Relaxed structures: P4/mmm FePt(001) on Pnma NiSi(001)

7 cells of FePt(001) on 3 of NiSi(001), with [120] along [1-10]; the film is strained by +2.5% and −4.5% in the plane and +1.0% along its normal. The learned potential PET-MAD placed the film on the substrate, for up to three pairs of terminations. DFT then relaxed up to 6 Å on each side of the interface, with the rest of the substrate held and the rest of the film rigid, and the same atoms of each slab alone.

The interface (28 Fe, 30 Ni, 28 Pt and 30 Si atoms), relaxed in r2SCAN+rVV10:
116
Lattice="3.3285 5.109 0 -6.657 5.109 0 0 0 40.32" pbc="T T F"
Si -0.831 0.936 6.586
Si -4.159 6.045 6.586
Si -0.831 6.045 6.586
Ni -2.497 2.421 7.003
Ni 0.832 2.421 7.003
Ni -2.497 7.53 7.003
Ni -5.824 5.022 7.665
Ni -2.496 5.022 7.665
Ni 0.833 5.022 7.665
Si -4.161 3.463 8.14
Si -0.832 3.463 8.14
Si -4.161 8.572 8.14
Si 0.832 1.612 9.157
Si -2.496 6.721 9.157
Si 0.832 6.721 9.157
Ni -4.161 5.133 9.713
Ni -0.832 5.133 9.713
Ni 2.496 5.133 9.713
Ni -0.832 2.599 10.373
Ni -4.161 7.708 10.373
Ni -0.832 7.708 10.373
Si -2.496 4.193 10.97
Si 0.833 4.193 10.97
Si -2.496 9.302 10.97
Si -0.832 0.914 11.884
Si -4.161 6.023 11.884
Si -0.832 6.023 11.884
Ni -2.496 2.513 12.473
Ni 0.832 2.513 12.473
Ni -2.496 7.622 12.473
Ni -5.825 5.068 13.155
Ni -2.496 5.068 13.155
Ni 0.832 5.068 13.155
Si -4.161 3.469 13.744
Si -0.832 3.469 13.744
Si -4.161 8.578 13.744
Si 0.817 6.738 14.644
Si 0.832 1.638 14.691
Si -2.47 6.743 14.683
Ni 2.478 5.152 15.238
Ni -0.848 5.123 15.306
Ni -4.14 5.15 15.271
Ni -0.897 2.62 15.909
Ni -4.124 7.673 15.947
Ni -0.781 7.674 15.936
Si 0.858 4.135 16.515
Si -2.49 9.29 16.49
Si -2.54 4.213 16.639
Si -1.054 1.049 17.453
Si -4.23 6.018 17.545
Si -0.708 5.901 17.555
Ni 0.744 2.45 17.967
Ni -2.241 7.591 17.977
Ni -2.797 2.57 18.221
Ni -6.14 5.088 18.585
Ni 1.046 4.864 18.77
Ni -2.481 5.168 18.763
Si -0.902 3.485 19.126
Si -4.066 8.15 19.079
Si -4.408 3.922 19.313
Fe -1.383 1.443 20.559
Fe -4.322 5.993 20.599
Fe -2.082 7.205 20.58
Fe 0.856 2.983 20.688
Fe -0.509 5.23 20.72
Fe -2.682 3.627 20.77
Fe -3.378 9.533 20.807
Pt -4.752 4.045 22.43
Pt 0.464 1.133 22.529
Pt -2.4 5.513 22.522
Pt -0.022 6.97 22.499
Pt -0.952 3.314 22.617
Pt 1.401 4.795 22.552
Pt -3.841 7.69 22.57
Fe -1.459 1.488 24.415
Fe 0.952 2.958 24.427
Fe -2.897 3.687 24.408
Fe -0.515 5.161 24.417
Fe -4.298 5.842 24.4
Fe -1.91 7.345 24.389
Fe -3.32 9.528 24.398
Pt 0.457 1.13 26.278
Pt -0.969 3.32 26.278
Pt -4.773 4.049 26.278
Pt 1.408 4.779 26.278
Pt -2.396 5.509 26.278
Pt -0.018 6.969 26.278
Pt -3.822 7.699 26.278
Fe -1.445 1.495 28.152
Fe 0.933 2.955 28.152
Fe -2.871 3.685 28.152
Fe -0.494 5.144 28.152
Fe -4.298 5.874 28.152
Fe -1.92 7.334 28.152
Fe -3.347 9.523 28.152
Pt 0.457 1.13 30.026
Pt -0.969 3.32 30.026
Pt -4.773 4.049 30.026
Pt 1.408 4.779 30.026
Pt -2.396 5.509 30.026
Pt -0.018 6.969 30.026
Pt -3.822 7.699 30.026
Fe -1.445 1.495 31.9
Fe 0.933 2.955 31.9
Fe -2.871 3.685 31.9
Fe -0.494 5.144 31.9
Fe -4.298 5.874 31.9
Fe -1.92 7.334 31.9
Fe -3.347 9.523 31.9
Pt 0.457 1.13 33.774
Pt -0.969 3.32 33.774
Pt -4.773 4.049 33.774
Pt 1.408 4.779 33.774
Pt -2.396 5.509 33.774
Pt -0.018 6.969 33.774
Pt -3.822 7.699 33.774

The strained slab of P4/mmm FePt(001) alone (28 Fe and 28 Pt atoms), relaxed in r2SCAN+rVV10:
56
Lattice="3.3285 5.109 0 -6.657 5.109 0 0 0 26.88" pbc="T T F"
Fe -1.556 1.381 6.917
Fe 0.822 2.841 6.917
Fe -2.982 3.571 6.917
Fe -0.605 5.031 6.917
Fe -4.409 5.761 6.917
Fe -2.031 7.22 6.917
Fe -3.458 9.41 6.917
Pt 0.346 1.017 8.75
Pt -1.08 3.206 8.75
Pt -4.884 3.936 8.75
Pt 1.297 4.666 8.75
Pt -2.507 5.396 8.75
Pt -0.129 6.856 8.75
Pt -3.933 7.585 8.75
Fe -1.556 1.382 10.635
Fe 0.822 2.841 10.635
Fe -2.982 3.571 10.635
Fe -0.605 5.031 10.635
Fe -4.409 5.761 10.635
Fe -2.031 7.221 10.635
Fe -3.458 9.41 10.635
Pt 0.346 1.017 12.503
Pt -1.081 3.207 12.503
Pt -4.885 3.936 12.503
Pt 1.297 4.666 12.503
Pt -2.507 5.396 12.503
Pt -0.13 6.856 12.503
Pt -3.934 7.586 12.503
Fe -1.556 1.382 14.377
Fe 0.822 2.842 14.377
Fe -2.983 3.571 14.377
Fe -0.605 5.031 14.377
Fe -4.409 5.761 14.377
Fe -2.032 7.221 14.377
Fe -3.458 9.41 14.377
Pt 0.346 1.017 16.251
Pt -1.081 3.207 16.251
Pt -4.885 3.936 16.251
Pt 1.297 4.666 16.251
Pt -2.507 5.396 16.251
Pt -0.13 6.856 16.251
Pt -3.934 7.586 16.251
Fe -1.556 1.382 18.125
Fe 0.822 2.842 18.125
Fe -2.983 3.571 18.125
Fe -0.605 5.031 18.125
Fe -4.409 5.761 18.125
Fe -2.032 7.221 18.125
Fe -3.458 9.41 18.125
Pt 0.346 1.017 19.999
Pt -1.081 3.207 19.999
Pt -4.885 3.936 19.999
Pt 1.297 4.666 19.999
Pt -2.507 5.396 19.999
Pt -0.13 6.856 19.999
Pt -3.934 7.586 19.999
